Relaxed structures from a DFT study of an adlayer of CH3CH(CH3)O on N/Ti-terminated TiN(100)

They can include metastable forms and reference structures, such as a clean host or a free molecule. Learned potentials proposed many of the starting structures, and made any amorphous part.

A slab (C24H56N48O8Ti48), relaxed in rev-vdW-DF2 with the first 48 atoms held:
184
Lattice="10.7848 0 0 -4.148 9.9552 0 0 0 25" pbc="T T F"
N 0.01 0 6
Ti 2.084 0.415 6
N 4.158 0.83 6
Ti 6.232 1.244 6
N 8.306 1.659 6
Ti -0.405 2.074 6
N 1.669 2.489 6
Ti 3.743 2.904 6
N 5.817 3.318 6
Ti 7.891 3.733 6
N -0.82 4.148 6
Ti 1.254 4.563 6
N 3.328 4.978 6
Ti 5.402 5.392 6
N 7.476 5.807 6
Ti -1.234 6.222 6
N 0.84 6.637 6
Ti 2.914 7.052 6
N 4.988 7.466 6
Ti 7.062 7.881 6
N -1.649 8.296 6
Ti 0.425 8.711 6
N 2.499 9.126 6
Ti 4.573 9.54 6
Ti 0.01 0 8.115
N 2.084 0.415 8.115
Ti 4.158 0.83 8.115
N 6.232 1.244 8.115
Ti 8.306 1.659 8.115
N -0.405 2.074 8.115
Ti 1.669 2.489 8.115
N 3.743 2.904 8.115
Ti 5.817 3.318 8.115
N 7.891 3.733 8.115
Ti -0.82 4.148 8.115
N 1.254 4.563 8.115
Ti 3.328 4.978 8.115
N 5.402 5.392 8.115
Ti 7.476 5.807 8.115
N -1.234 6.222 8.115
Ti 0.84 6.637 8.115
N 2.914 7.052 8.115
Ti 4.988 7.466 8.115
N 7.062 7.881 8.115
Ti -1.649 8.296 8.115
N 0.425 8.711 8.115
Ti 2.499 9.126 8.115
N 4.573 9.54 8.115
N 0.004 0.005 10.227
Ti 2.078 0.439 10.233
N 4.164 0.824 10.218
Ti 6.254 1.236 10.22
Ti -0.387 2.099 10.237
N 1.662 2.488 10.238
Ti 3.72 2.899 10.214
Ti 7.91 3.71 10.219
Ti 1.238 4.531 10.237
N 3.322 4.982 10.227
Ti 5.396 5.416 10.233
N 7.482 5.802 10.218
Ti -1.212 6.214 10.22
Ti 2.931 7.077 10.237
N 4.98 7.466 10.238
Ti 7.038 7.876 10.214
Ti 0.443 8.688 10.219
Ti 4.556 9.508 10.237
N 8.322 1.646 10.277
N 5.82 3.32 10.264
N -0.819 4.147 10.282
N 0.856 6.624 10.277
N -1.647 8.297 10.264
N 2.499 9.124 10.282
Ti 4.11 0.868 12.213
Ti 3.359 4.948 12.227
Ti 7.429 5.846 12.213
Ti -4.108 9.925 12.226
N 2.068 0.452 12.324
N 6.229 1.261 12.294
N 3.708 2.878 12.263
N 7.893 3.717 12.271
N 1.26 4.508 12.319
N 5.386 5.429 12.324
N -1.237 6.239 12.294
N 7.026 7.855 12.262
N 0.426 8.694 12.271
N 4.578 9.486 12.319
N -0.367 2.087 12.353
N 2.951 7.065 12.354
Ti 8.333 1.632 12.529
Ti 5.87 3.294 12.454
Ti 0.866 6.609 12.529
Ti -1.596 8.271 12.454
Ti -0.841 4.174 12.6
Ti 2.477 9.152 12.6
Ti 1.579 2.516 12.848
Ti 4.898 7.494 12.848
H 3.494 3.818 13.952
H 6.813 8.794 13.952
H 7.49 4.855 14.077
H 0.023 9.834 14.077
H 4.307 1.744 14.241
H 7.627 6.72 14.241
O 8.447 1.531 14.311
O 5.764 3.463 14.319
O 0.981 6.506 14.31
O -1.702 8.44 14.319
O -0.98 4.444 14.446
O 2.338 9.424 14.446
H 0.05 0.598 14.481
H 3.368 5.577 14.482
C 4.467 0.749 14.69
O 1.528 2.621 14.723
C 3.672 4.55 14.747
C 7.786 5.725 14.69
O 4.845 7.599 14.723
C -3.794 9.527 14.746
H 2.252 0.43 14.822
H 6.467 1.453 14.849
H 5.57 5.409 14.822
H -0.999 6.429 14.848
C 5.897 0.572 15.147
C 5.135 4.45 15.114
C -1.568 5.548 15.147
C -2.331 9.426 15.114
H -0.847 2.32 15.342
H 2.471 7.299 15.341
H 3.785 0.697 15.528
H 2.998 4.199 15.506
H 7.104 5.673 15.528
H 6.316 9.177 15.506
C 8.976 1.859 15.571
H 7.858 3.682 15.633
C 1.509 6.837 15.57
H 0.393 8.66 15.63
H 1.264 4.769 15.995
H 4.583 9.745 15.993
H 1.149 1.256 16.142
C 1.452 2.297 16.144
H 4.465 6.234 16.142
C 4.769 7.276 16.144
H 3.647 2.175 16.342
C 8.056 2.823 16.258
H 6.963 7.152 16.342
C 0.589 7.801 16.255
C 9.115 0.666 16.511
H 7.116 2.333 16.459
H -0.293 3.591 16.462
C 1.649 5.645 16.512
H -0.352 7.311 16.453
H 3.024 8.569 16.461
C 5.367 4.224 16.617
C -2.1 9.2 16.618
C 5.866 0.557 16.692
C -1.6 5.534 16.692
H 10.144 0.487 16.825
H 2.678 5.465 16.826
C 2.763 2.409 16.924
H 5.267 3.171 16.872
H 6.361 4.548 16.942
C 6.08 7.387 16.924
H -2.2 8.148 16.873
H -1.106 9.524 16.943
H 5.6 1.569 17.011
C 0.412 3.006 17.039
H -1.865 6.547 17.009
C 3.729 7.985 17.038
H 8.408 4.901 17.113
H 0.941 9.878 17.113
H 6.808 0.317 17.176
H 8.483 3.103 17.227
H 4.63 4.761 17.228
H -0.657 5.294 17.175
H 1.013 8.081 17.226
H -2.837 9.739 17.228
H 2.888 3.41 17.349
H 6.206 8.388 17.349
H 8.539 0.827 17.43
H 1.073 5.807 17.431
H -0.142 2.253 17.612
H 3.175 7.232 17.613
H 2.712 1.713 17.776
H 0.895 3.661 17.771
H 6.028 6.692 17.777
H 4.212 8.64 17.771

A slab (C27H63N48O9Ti48), relaxed in rev-vdW-DF2 with the first 48 atoms held:
195
Lattice="10.7848 0 0 -4.148 9.9552 0 0 0 25" pbc="T T F"
N 0.01 0 6
Ti 2.084 0.415 6
N 4.158 0.83 6
Ti 6.232 1.244 6
N 8.306 1.659 6
Ti -0.405 2.074 6
N 1.669 2.489 6
Ti 3.743 2.904 6
N 5.817 3.318 6
Ti 7.891 3.733 6
N -0.82 4.148 6
Ti 1.254 4.563 6
N 3.328 4.978 6
Ti 5.402 5.392 6
N 7.476 5.807 6
Ti -1.234 6.222 6
N 0.84 6.637 6
Ti 2.914 7.052 6
N 4.988 7.466 6
Ti 7.062 7.881 6
N -1.649 8.296 6
Ti 0.425 8.711 6
N 2.499 9.126 6
Ti 4.573 9.54 6
Ti 0.01 0 8.115
N 2.084 0.415 8.115
Ti 4.158 0.83 8.115
N 6.232 1.244 8.115
Ti 8.306 1.659 8.115
N -0.405 2.074 8.115
Ti 1.669 2.489 8.115
N 3.743 2.904 8.115
Ti 5.817 3.318 8.115
N 7.891 3.733 8.115
Ti -0.82 4.148 8.115
N 1.254 4.563 8.115
Ti 3.328 4.978 8.115
N 5.402 5.392 8.115
Ti 7.476 5.807 8.115
N -1.234 6.222 8.115
Ti 0.84 6.637 8.115
N 2.914 7.052 8.115
Ti 4.988 7.466 8.115
N 7.062 7.881 8.115
Ti -1.649 8.296 8.115
N 0.425 8.711 8.115
Ti 2.499 9.126 8.115
N 4.573 9.54 8.115
N 8.307 1.652 10.203
Ti -0.362 2.027 10.202
N 5.807 3.315 10.166
Ti 7.828 3.722 10.193
N -0.804 4.151 10.186
Ti 1.288 4.605 10.206
N 3.329 5.001 10.247
Ti 5.393 5.344 10.244
Ti -1.193 6.277 10.228
N 0.839 6.642 10.222
N 4.987 7.458 10.236
Ti 7.099 7.91 10.248
Ti 4.584 9.534 10.208
Ti 2.071 0.396 10.284
N 4.148 0.834 10.294
Ti 6.196 1.264 10.25
N 1.689 2.499 10.278
Ti 3.788 2.943 10.319
N 7.477 5.803 10.262
Ti 2.845 7.058 10.258
N -1.641 8.303 10.302
Ti 0.425 8.671 10.288
N 2.488 9.117 10.256
N -4.129 9.949 10.264
N 8.032 3.702 12.124
N 6.229 1.16 12.246
Ti 8.255 1.671 12.173
Ti -0.779 4.173 12.15
Ti 5.018 7.529 12.225
N 2.061 0.411 12.331
Ti 4.209 0.928 12.3
N -0.426 2.075 12.279
N 1.25 4.603 12.332
Ti 3.306 5.027 12.33
N 5.38 5.423 12.282
Ti 7.393 5.618 12.301
N -1.185 6.212 12.327
N 7.053 7.862 12.347
N 4.593 9.559 12.262
N 3.794 2.973 12.441
N 2.866 7.059 12.37
N 0.432 8.698 12.415
Ti 1.635 2.52 12.514
Ti 2.469 9.117 12.57
Ti -0.019 0.059 12.73
Ti -1.651 8.228 12.655
Ti 0.823 6.436 13.113
H -0.966 3.528 13.981
Ti 5.169 3.921 14.012
H 6.833 2.127 14.052
H 4.436 8.18 14.12
O 6.943 4.687 14.161
H -1.441 5.323 14.22
H 5.758 6.849 14.158
H 8.609 1.916 14.29
O 1.609 2.528 14.308
O 3.806 5.177 14.409
O 2.854 9.454 14.354
O 10.591 0.129 14.548
H 3.082 0.288 14.463
H 4.13 1.779 14.507
O -1.663 8.145 14.516
C -1.484 4.298 14.585
C 7.688 2.389 14.691
C 4.934 7.363 14.669
H 0.295 9.004 14.742
C 7.896 3.881 14.899
O 0.751 5.872 14.937
C 3.404 1.154 15.048
C 3.932 6.372 15.221
H 7.261 6.419 15.222
H 2.932 6.816 15.191
C 2.176 1.927 15.443
H -0.29 2.475 15.41
H 1.379 7.805 15.371
H 8.84 0.278 15.513
H 5.954 0.808 15.537
H -0.852 4.268 15.452
H 5.436 7.906 15.468
C 0.985 8.799 15.549
H -3.213 8.892 15.533
H 7.514 1.886 15.641
C 2.146 9.717 15.56
C 9.882 0.445 15.794
H 1.464 1.177 15.815
O 5.346 3.297 15.781
C -2.405 8.194 15.753
H 3.942 0.795 15.918
H 7.696 4.103 15.951
C 7.798 6.841 16.067
C -0.67 1.883 16.236
H 3.126 3.7 16.153
H -0.351 6.931 16.234
H -2.204 6.147 16.359
C 0.329 6.093 16.352
C 2.364 2.998 16.489
H 0.468 8.824 16.502
H 1.43 3.547 16.574
H 5.377 5.655 16.61
C 4.36 6.043 16.632
H 9.204 2.301 16.675
H 3.668 8.651 16.668
C 2.978 9.485 16.819
H 7.111 6.93 16.919
H 2.243 7.094 16.891
H -1.421 4.716 16.98
H 5.907 8.517 17.028
H -1.404 9.726 17.035
H 0.056 1.92 17.056
H 3.7 5.326 17.11
C -1.725 8.682 17.051
C 6.046 9.601 17.058
H 7.699 0.395 17.169
C 5.373 3.284 17.242
H 4.363 6.954 17.248
C -0.422 5.055 17.253
C 1.458 6.484 17.314
H -0.897 8.056 17.393
H -3.731 9.832 17.406
H 4.454 1.285 17.507
H 2.624 2.576 17.471
H 4.485 3.841 17.548
H 0.168 4.172 17.509
H 6.829 4.941 17.473
H 2.315 9.217 17.654
H 9.527 0.071 17.83
H 1.899 5.593 17.775
H -2.48 8.588 17.84
H 6.21 1.384 17.899
C 5.255 1.913 17.907
H 7.471 3.301 17.908
C 6.585 3.961 17.893
H 1.009 7.072 18.132
H -0.565 5.599 18.201
O 8.534 1.693 18.762
H 5.016 2.099 18.966
H 6.326 4.129 18.952
C 8.294 1.69 20.108
H 3.076 9.745 20.105
H 7.36 2.273 20.352
H -1.201 3.397 20.5
H 4.817 9.607 20.47
C 8.062 0.26 20.641
H -0.406 1.813 20.712
C 9.443 2.373 20.878
H 7.835 0.256 21.72
H 9.244 2.418 21.961

A slab (C27H63N48O9Ti48), relaxed in rev-vdW-DF2 with the first 48 atoms held:
195
Lattice="10.7848 0 0 -4.148 9.9552 0 0 0 25" pbc="T T F"
N 0.01 0 6
Ti 2.084 0.415 6
N 4.158 0.83 6
Ti 6.232 1.244 6
N 8.306 1.659 6
Ti -0.405 2.074 6
N 1.669 2.489 6
Ti 3.743 2.904 6
N 5.817 3.318 6
Ti 7.891 3.733 6
N -0.82 4.148 6
Ti 1.254 4.563 6
N 3.328 4.978 6
Ti 5.402 5.392 6
N 7.476 5.807 6
Ti -1.234 6.222 6
N 0.84 6.637 6
Ti 2.914 7.052 6
N 4.988 7.466 6
Ti 7.062 7.881 6
N -1.649 8.296 6
Ti 0.425 8.711 6
N 2.499 9.126 6
Ti 4.573 9.54 6
Ti 0.01 0 8.115
N 2.084 0.415 8.115
Ti 4.158 0.83 8.115
N 6.232 1.244 8.115
Ti 8.306 1.659 8.115
N -0.405 2.074 8.115
Ti 1.669 2.489 8.115
N 3.743 2.904 8.115
Ti 5.817 3.318 8.115
N 7.891 3.733 8.115
Ti -0.82 4.148 8.115
N 1.254 4.563 8.115
Ti 3.328 4.978 8.115
N 5.402 5.392 8.115
Ti 7.476 5.807 8.115
N -1.234 6.222 8.115
Ti 0.84 6.637 8.115
N 2.914 7.052 8.115
Ti 4.988 7.466 8.115
N 7.062 7.881 8.115
Ti -1.649 8.296 8.115
N 0.425 8.711 8.115
Ti 2.499 9.126 8.115
N 4.573 9.54 8.115
N 0.004 0.007 10.202
Ti 2.04 0.368 10.232
Ti 6.274 1.297 10.239
Ti -0.44 2.001 10.236
Ti 3.768 2.917 10.216
Ti 7.862 3.699 10.195
N -0.814 4.153 10.205
Ti 1.267 4.585 10.214
N 3.339 4.964 10.237
Ti 5.404 5.333 10.223
Ti -1.18 6.289 10.233
N 0.849 6.633 10.218
Ti 2.868 7.011 10.195
N 4.995 7.482 10.231
Ti 7.094 7.992 10.174
N -1.648 8.307 10.229
Ti 0.384 8.664 10.239
Ti 4.607 9.6 10.225
N 4.161 0.82 10.26
N 8.299 1.666 10.264
N 1.668 2.475 10.271
N 5.822 3.315 10.258
N 7.493 5.846 10.259
N 2.499 9.127 10.278
Ti 4.165 0.826 12.227
Ti -0.684 4.144 12.168
N 5.441 5.394 12.236
Ti 7.498 6.07 12.2
N 2.971 6.974 12.182
Ti 4.984 7.498 12.186
N 2.074 0.374 12.345
N 6.244 1.286 12.349
N -0.483 2 12.264
Ti 1.628 2.397 12.331
N 3.77 2.89 12.312
N 1.25 4.582 12.343
N 0.323 8.714 12.32
Ti 2.515 9.073 12.325
N 8.019 3.558 12.352
Ti 3.294 4.965 12.422
N -1.204 6.269 12.371
N 7.079 7.935 12.461
N 4.629 9.516 12.476
Ti 5.711 3.27 12.836
Ti 8.327 1.5 12.944
Ti -1.626 8.437 12.902
Ti 0.879 6.745 13.099
Ti 0.016 0.151 13.385
O 7.541 4.465 13.444
H 7.119 0.002 13.973
H -0.398 4.761 14.003
O 2.064 8.146 13.991
O 0.867 1.909 14.195
H 5.047 7.414 14.205
H 3.139 0.895 14.339
H 5.298 0.992 14.34
H -0.86 2.975 14.269
O 3.318 5.004 14.303
H 3.455 2.68 14.408
H 5.641 5.724 14.41
C -1.043 4.021 14.511
C 8.342 4.493 14.651
H -1.538 6.413 14.684
C 2.406 9.284 14.683
O 5.674 3.176 14.761
H 7.487 6.488 14.843
O -1.52 8.61 14.826
O 8.192 1.566 14.94
C 3.095 1.806 14.943
C 5.068 6.527 14.864
H 2.983 6.862 14.929
C 5.379 0.157 15.041
O 0.7 6.314 14.987
H 0.33 9.5 15.018
C -2.403 5.907 15.095
H 4.409 8.799 15.093
C 3.662 6.056 15.183
C 1.682 2 15.346
H 7.764 3.865 15.309
O 6.386 9.623 15.275
H 1.607 4.157 15.385
H -0.564 4.162 15.47
C 3.485 8.945 15.642
H 4.297 4.136 15.747
H 5.616 6.932 15.708
H 3.731 1.652 15.795
H 5.513 0.649 15.993
H 1.378 1.194 16.001
H -2.779 9.589 15.972
H 6.951 2.627 16.074
C 1.516 3.306 16.07
C 5.212 3.661 16.055
H -0.606 7.275 16.125
H 6.592 5.399 16.151
H -2.306 5.883 16.174
H 3.24 8.08 16.234
C -1.941 8.95 16.195
C 7.81 2.013 16.297
C 0.32 6.75 16.316
H 3.647 9.758 16.303
H 9.266 0.571 16.482
H -0.929 2.612 16.463
H 0.579 3.358 16.615
H 7.345 7.406 16.647
H 2.279 5.704 16.74
C 3.351 5.784 16.662
H 1.428 8.643 16.658
C 5.961 9.886 16.67
H 2.296 3.401 16.831
C 6.137 4.658 16.784
H 0.01 9.824 16.845
H 8.723 3.89 16.949
C 8.922 2.82 16.972
H -0.672 4.881 16.997
H 5.332 7.752 16.963
H 4.958 1.655 17.113
H 3.747 4.896 17.14
C -2.553 7.86 17.079
C 4.808 2.718 17.243
C 1.14 7.739 17.172
C -1.014 9.743 17.155
H 2.751 0.801 17.303
H 6.922 4.147 17.349
C 0.016 5.642 17.345
H 3.698 6.626 17.271
H 6.48 0.468 17.436
H -1.861 7.09 17.419
C 7.321 1.156 17.538
H 0.483 1.714 17.483
H 3.749 2.852 17.491
H 5.545 5.189 17.539
C 5.467 8.671 17.518
C 0.153 0.71 17.736
H 0.913 5.146 17.731
H 2.01 7.307 17.66
H 8.129 0.63 18.05
H 9.051 2.561 18.029
H 0.467 8.026 17.986
H -2.86 8.366 17.995
H 4.494 8.901 17.966
H 0.998 0.16 18.148
H 5.361 2.995 18.149
H -1.002 9.272 18.146
H 7.006 1.938 18.24
H -0.458 6.12 18.215
H 6.136 8.451 18.355
H 10.229 0.826 18.571
